Relaxed surfaces of PtSi (Pnma)

Miller indices refer to the conventional cell with roughly a = 5.6 Å, b = 3.6 Å, c = 5.9 Å. A slab's termination, or an adsorbate's site, needn't be the most stable one. Unless it was free, the lattice is the bulk crystal's, which may come from another functional.

A (101) slab with H added as an adsorbate (HPt16Si16), relaxed in RPBE with the first 16 atoms held:
33
Lattice="7.3004 0 0 0 8.2806 0 0 0 20.9413" pbc="T T F"
Si 0.913 5.918 5.932
Si 4.563 5.918 5.932
Pt 2.738 7.476 6.007
Pt 6.388 7.476 6.007
Pt 0.913 3.454 6.063
Pt 4.563 3.454 6.063
Si 0.913 1.053 6.608
Si 4.563 1.053 6.608
Si 2.738 3.247 7.548
Si 6.388 3.247 7.548
Si 2.738 6.662 8.233
Si 6.388 6.662 8.233
Pt 2.738 0.822 8.389
Pt 6.388 0.822 8.389
Pt 0.913 5.018 8.448
Pt 4.563 5.018 8.448
Pt 2.738 3.213 10.004
Pt 6.388 3.171 9.953
Pt 0.892 7.404 10.043
Pt 4.584 7.404 10.043
Si 0.92 1.583 10.185
Si 4.555 1.583 10.185
Si 0.943 5.044 10.908
Si 4.532 5.044 10.908
Si 2.738 7.141 11.805
Si 6.388 7.168 11.86
Pt 6.388 4.731 12.322
Pt 0.952 0.735 12.404
Pt 4.523 0.735 12.404
Pt 2.738 4.699 12.444
Si 6.388 2.249 12.463
Si 2.738 2.318 12.568
H 2.738 5.123 13.999

A (101) slab with H added as an adsorbate (HPt16Si16), relaxed in RPBE with the first 16 atoms held:
33
Lattice="7.3004 0 0 0 8.2806 0 0 0 20.9413" pbc="T T F"
Si 0.913 5.918 5.932
Si 4.563 5.918 5.932
Pt 2.738 7.476 6.007
Pt 6.388 7.476 6.007
Pt 0.913 3.454 6.063
Pt 4.563 3.454 6.063
Si 0.913 1.053 6.608
Si 4.563 1.053 6.608
Si 2.738 3.247 7.548
Si 6.388 3.247 7.548
Si 2.738 6.662 8.233
Si 6.388 6.662 8.233
Pt 2.738 0.822 8.389
Pt 6.388 0.822 8.389
Pt 0.913 5.018 8.448
Pt 4.563 5.018 8.448
Pt 2.738 3.192 9.988
Pt 6.388 3.193 9.956
Pt 0.926 7.399 10.042
Pt 4.55 7.399 10.042
Si 0.907 1.589 10.147
Si 4.568 1.589 10.147
Si 0.937 5.045 10.917
Si 4.538 5.045 10.917
Si 2.738 7.144 11.83
Si 6.388 7.181 11.822
Pt 6.388 4.787 12.348
Pt 0.858 0.756 12.369
Pt 4.617 0.756 12.369
Pt 2.738 4.788 12.432
Si 2.738 2.238 12.499
Si 6.388 2.347 12.516
H 2.738 3.48 13.678

A (101) slab with H added as an adsorbate (HPt16Si16), relaxed in RPBE with the first 16 atoms held:
33
Lattice="7.3004 0 0 0 8.2806 0 0 0 20.9413" pbc="T T F"
Si 0.913 5.918 5.932
Si 4.563 5.918 5.932
Pt 2.738 7.476 6.007
Pt 6.388 7.476 6.007
Pt 0.913 3.454 6.063
Pt 4.563 3.454 6.063
Si 0.913 1.053 6.608
Si 4.563 1.053 6.608
Si 2.738 3.247 7.548
Si 6.388 3.247 7.548
Si 2.738 6.662 8.233
Si 6.388 6.662 8.233
Pt 2.738 0.822 8.389
Pt 6.388 0.822 8.389
Pt 0.913 5.018 8.448
Pt 4.563 5.018 8.448
Pt 2.775 3.201 9.979
Pt 6.351 3.201 9.979
Pt 0.913 7.448 10.004
Pt 4.563 7.367 10.077
Si 0.913 1.635 10.187
Si 4.563 1.556 10.175
Si 0.913 5.104 10.796
Si 4.563 5.033 11.068
Si 2.719 7.165 11.826
Si 6.407 7.165 11.826
Pt 0.913 0.727 12.385
Pt 4.563 0.764 12.414
Pt 2.541 4.741 12.414
Pt 6.585 4.741 12.414
Si 2.724 2.292 12.52
Si 6.402 2.292 12.52
H 0.913 4.684 13.353
